Relaxed surfaces of TlPdAu6 (I4/mmm)

Miller indices refer to the conventional cell with roughly a = 4.0 Å, c = 17.6 Å. A slab's termination, or an adsorbate's site, needn't be the most stable one. Unless it was free, the lattice is the bulk crystal's, which may come from another functional.

A (001) slab (12 Au, 2 Pd and 2 Tl atoms), relaxed in r2SCAN with the first 8 atoms held:
16
Lattice="4.0403 0 0 0 4.0403 0 0 0 29.7534" pbc="T T F"
Au 2.02 0 11.509
Au 0 2.02 11.509
Pd 0 0 13.754
Tl 2.02 2.02 13.754
Au 2.02 0 15.999
Au 0 2.02 15.999
Au 0 0 18.086
Au 2.02 2.02 18.222
Au 2.02 0 7.264
Au 0 2.02 7.264
Au 2.02 2.02 9.348
Au 0 0 9.401
Au 2.02 0 20.299
Au 0 2.02 20.299
Pd 2.02 2.02 22.289
Tl 0 0 22.79

A (116) slab (60 Au, 10 Pd and 10 Tl atoms), relaxed in r2SCAN:
80
Lattice="5.7138 0 0 0 24.5671 0 0 0 24.6327" pbc="T T F"
Tl 0 1.113 7.101
Pd 2.857 1.345 7.697
Au 1.418 3.707 7.721
Au 4.296 3.707 7.721
Au 0 6.089 7.896
Au 2.857 6.085 8.003
Au 1.418 15.529 8.127
Au 4.296 15.529 8.127
Au 1.432 8.434 8.316
Au 4.282 8.434 8.316
Au 0 17.947 8.401
Tl 2.857 10.94 8.498
Au 2.857 17.901 8.524
Tl 2.857 22.806 8.5
Au 1.446 20.271 9.005
Au 4.268 20.271 9.005
Pd 0 10.673 9.19
Au 1.4 13.157 9.645
Au 4.313 13.157 9.645
Pd 0 22.588 9.59
Au 1.4 0.485 9.856
Au 4.314 0.485 9.856
Au 2.857 3.001 10.111
Au 0 3.107 10.202
Au 1.433 5.627 10.472
Au 4.281 5.627 10.472
Au 0 15.649 10.592
Au 2.857 15.573 10.564
Tl 0 8.327 10.902
Pd 2.857 8.336 11.048
Au 1.437 18.083 11.107
Au 4.277 18.083 11.107
Au 1.465 10.965 11.54
Au 4.249 10.965 11.54
Tl 0 20.626 11.609
Pd 2.857 20.602 11.726
Au 1.46 23.173 11.982
Au 4.254 23.173 11.982
Au 0 1.114 12.308
Au 2.857 1.203 12.325
Au 0 13.408 12.275
Au 2.857 13.476 12.357
Au 1.397 3.71 12.651
Au 4.317 3.71 12.651
Pd 0 6.282 12.907
Tl 2.857 6.257 13.024
Au 1.392 15.919 13.093
Au 4.321 15.919 13.093
Au 1.42 8.8 13.526
Au 4.294 8.8 13.526
Pd 0 18.547 13.585
Tl 2.857 18.556 13.731
Au 2.857 11.235 14.04
Au 0 11.311 14.069
Au 1.424 21.257 14.16
Au 4.29 21.257 14.16
Au 2.857 23.777 14.431
Au 0 23.883 14.522
Au 1.457 1.832 14.777
Au 4.257 1.832 14.777
Pd 2.857 4.296 15.042
Au 1.456 13.726 14.988
Au 4.257 13.726 14.988
Pd 2.857 16.211 15.442
Au 1.411 6.612 15.628
Au 4.303 6.612 15.628
Tl 0 4.078 16.133
Au 0 8.983 16.109
Tl 0 15.944 16.134
Au 2.857 8.937 16.232
Au 1.425 18.449 16.316
Au 4.289 18.449 16.316
Au 1.439 11.354 16.506
Au 4.274 11.354 16.506
Au 0 20.798 16.63
Au 2.857 20.794 16.737
Pd 0 0.972 16.936
Au 1.439 23.176 16.912
Au 4.275 23.176 16.912
Tl 2.857 1.203 17.532

A (114) slab (30 Au, 5 Pd and 5 Tl atoms), relaxed in r2SCAN:
40
Lattice="5.7138 0 0 2.8569 10.4917 0 0 0 24.0584" pbc="T T F"
Tl 5.724 5.973 6.769
Au 2.863 0.712 7.214
Au 1.433 3.262 7.245
Au 4.294 3.261 7.244
Au 5.72 0.744 7.285
Au 4.27 8.678 7.295
Au 7.169 8.677 7.295
Pd 2.864 5.926 7.397
Tl 2.862 4.313 9.646
Au 4.322 6.948 9.604
Au 7.122 6.949 9.605
Au 1.429 1.65 9.669
Au 4.295 1.649 9.669
Pd 5.719 4.335 9.71
Au 2.863 9.495 9.688
Au 5.719 9.601 9.656
Au 1.438 0.02 12.022
Au 4.277 0.021 12.022
Pd 2.857 2.712 12.029
Tl 5.714 2.712 12.029
Au 4.276 5.404 12.036
Au 7.151 5.403 12.037
Au 5.714 7.918 11.962
Au 2.857 7.999 12.096
Pd 5.709 1.089 14.349
Tl 2.851 1.112 14.412
Au 1.419 3.775 14.39
Au 4.285 3.775 14.389
Au 2.852 6.316 14.402
Au 5.708 6.421 14.37
Au 4.249 8.968 14.455
Au 7.163 8.967 14.453
Pd 5.706 9.99 16.661
Au 1.42 2.163 16.815
Au 4.281 2.163 16.813
Au 2.85 4.712 16.844
Au 5.708 4.68 16.773
Au 4.3 7.238 16.764
Au 7.115 7.239 16.764
Tl 2.847 9.943 17.289

A (112) slab (24 Au, 4 Pd and 4 Tl atoms), relaxed in r2SCAN with the first 12 atoms held:
32
Lattice="5.7138 0 0 0 9.2515 0 0 0 24.5968" pbc="T T F"
Au 1.428 9.181 10.632
Au 4.285 9.181 10.632
Pd 0 6.605 11.297
Tl 2.857 6.605 11.297
Au 1.428 4.028 11.962
Au 4.285 4.028 11.962
Au 0 1.473 12.635
Au 2.857 1.603 12.677
Au 1.428 8.299 13.349
Au 4.285 8.299 13.349
Tl 0 5.723 14.014
Pd 2.857 5.723 14.014
Au 0 3.341 7.444
Au 2.857 3.424 7.47
Tl 0 7.623 7.95
Au 1.456 0.95 7.956
Au 4.258 0.95 7.956
Pd 2.857 7.755 8.663
Au 1.415 5.253 9.068
Au 4.299 5.253 9.068
Au 2.857 2.442 10.044
Au 0 2.535 10.051
Au 1.446 3.132 14.599
Au 4.268 3.132 14.599
Au 0 0.464 15.503
Au 2.857 0.404 15.577
Au 1.422 7.236 16.105
Au 4.292 7.236 16.105
Pd 0 4.727 16.577
Au 1.421 2.277 17.187
Au 4.293 2.277 17.187
Tl 2.857 4.894 17.298

A (001) slab (48 Au, 8 Pd and 8 Tl atoms), relaxed in r2SCAN:
64
Lattice="5.7138 0 0 0 11.4277 0 0 0 31.9986" pbc="T T F"
Tl 2.857 2.969 7.177
Tl 0 11.315 7.177
Pd 2.857 0.156 7.632
Pd 0 2.701 7.632
Au 1.419 4.37 9.382
Au 4.294 4.37 9.382
Au 1.438 9.915 9.382
Au 4.276 9.915 9.382
Au 1.428 7.142 9.465
Au 4.285 7.142 9.465
Au 1.428 1.428 9.63
Au 4.285 1.428 9.63
Au 2.857 5.683 11.526
Au 0 8.601 11.526
Au 0 2.888 11.613
Au 0 5.725 11.632
Au 2.857 8.56 11.632
Au 2.857 11.397 11.613
Au 2.857 2.868 11.714
Au 0 11.417 11.714
Au 1.428 7.142 13.736
Au 4.285 7.142 13.736
Au 1.428 1.428 13.796
Au 4.285 1.428 13.796
Au 1.42 4.307 13.764
Au 4.294 4.307 13.764
Au 1.437 9.977 13.764
Au 4.277 9.977 13.764
Tl 2.857 0.005 16.024
Tl 0 2.852 16.024
Pd 2.857 2.864 15.962
Pd 0 5.707 16.037
Tl 2.857 5.719 15.975
Tl 0 8.565 15.975
Pd 2.857 8.578 16.037
Pd 0 11.421 15.962
Au 1.437 4.264 18.235
Au 4.277 4.264 18.235
Au 1.428 7.142 18.203
Au 4.285 7.142 18.203
Au 1.42 10.021 18.235
Au 4.294 10.021 18.235
Au 1.428 1.428 18.263
Au 4.285 1.428 18.263
Au 0 5.703 20.284
Au 2.857 8.582 20.284
Au 0 0.011 20.367
Au 2.857 2.846 20.367
Au 2.857 5.683 20.386
Au 0 8.602 20.386
Au 0 2.888 20.473
Au 2.857 11.397 20.473
Au 1.428 7.142 22.369
Au 4.285 7.142 22.369
Au 1.428 1.428 22.534
Au 4.285 1.428 22.534
Au 1.438 4.201 22.616
Au 4.276 4.201 22.616
Au 1.419 10.083 22.616
Au 4.294 10.083 22.616
Pd 2.857 5.87 24.367
Pd 0 8.415 24.367
Tl 0 5.601 24.822
Tl 2.857 8.683 24.822
